Relaxed point defects in NaScSe2 (R-3m)

Each is one defect in a periodic cell, named by the atoms that it adds and removes. Nearby atoms may have rearranged, and its site needn't be the most stable one. Unless it was free, the lattice is the bulk crystal's, which may come from another functional.

One Se vacancy (Na16Sc16Se31), relaxed in r2SCAN:
63
Lattice="7.8552 -4.5352 -6.8785 0 9.0704 -6.8785 15.7104 9.0704 -6.8785" pbc="T T T"
Se 19.625 11.331 -18.719
Sc 15.71 9.07 -17.188
Sc 19.637 9.073 -17.196
Sc 17.676 12.469 -17.196
Sc 21.579 12.458 -17.239
Se 17.676 10.205 -15.681
Se 21.615 10.231 -15.681
Se 19.668 13.604 -15.681
Na 7.855 4.535 -13.753
Na 15.71 4.533 -13.752
Na 13.746 7.936 -13.752
Na 17.674 7.936 -13.752
Na 11.78 11.339 -13.752
Na 15.71 11.338 -13.752
Se 7.855 2.28 -11.812
Se 11.796 2.26 -11.841
Se 15.71 2.26 -11.832
Se 5.902 5.663 -11.812
Se 9.808 5.663 -11.812
Se 13.744 5.668 -11.822
Se 17.677 5.668 -11.822
Se 7.855 9.085 -11.841
Se 11.781 9.069 -11.822
Se 15.71 9.07 -11.824
Se 9.812 12.476 -11.832
Se 13.747 12.474 -11.822
Sc 9.842 3.388 -10.36
Sc 7.855 6.83 -10.36
Sc 7.855 0.004 -10.31
Sc 11.784 0.003 -10.318
Sc 13.745 3.399 -10.318
Sc 3.931 6.801 -10.31
Sc 11.78 6.801 -10.31
Sc 15.71 6.802 -10.313
Sc 5.895 10.204 -10.318
Sc 9.816 10.204 -10.318
Sc 13.746 10.205 -10.313
Se 13.745 1.135 -8.803
Se 9.806 1.161 -8.802
Se 11.753 4.533 -8.802
Se 15.71 4.533 -8.804
Se 5.908 7.912 -8.802
Se 9.802 7.912 -8.802
Se 13.745 7.936 -8.802
Se 17.675 7.936 -8.802
Se 7.855 11.336 -8.803
Se 11.781 11.339 -8.804
Se 15.71 11.339 -8.802
Na 5.889 -1.127 -6.881
Na 9.821 -1.127 -6.881
Na 3.93 2.269 -6.874
Na 7.855 2.313 -6.923
Na 5.931 5.646 -6.923
Na 9.78 5.646 -6.923
Na 1.968 5.664 -6.881
Na 13.742 5.664 -6.881
Na 3.934 9.069 -6.881
Na 11.776 9.069 -6.881
Se 5.898 3.405 -4.953
Se 3.93 -0.002 -4.944
Se 1.963 3.404 -4.944
Sc 1.964 1.134 -3.435
Se 3.93 2.269 -1.926
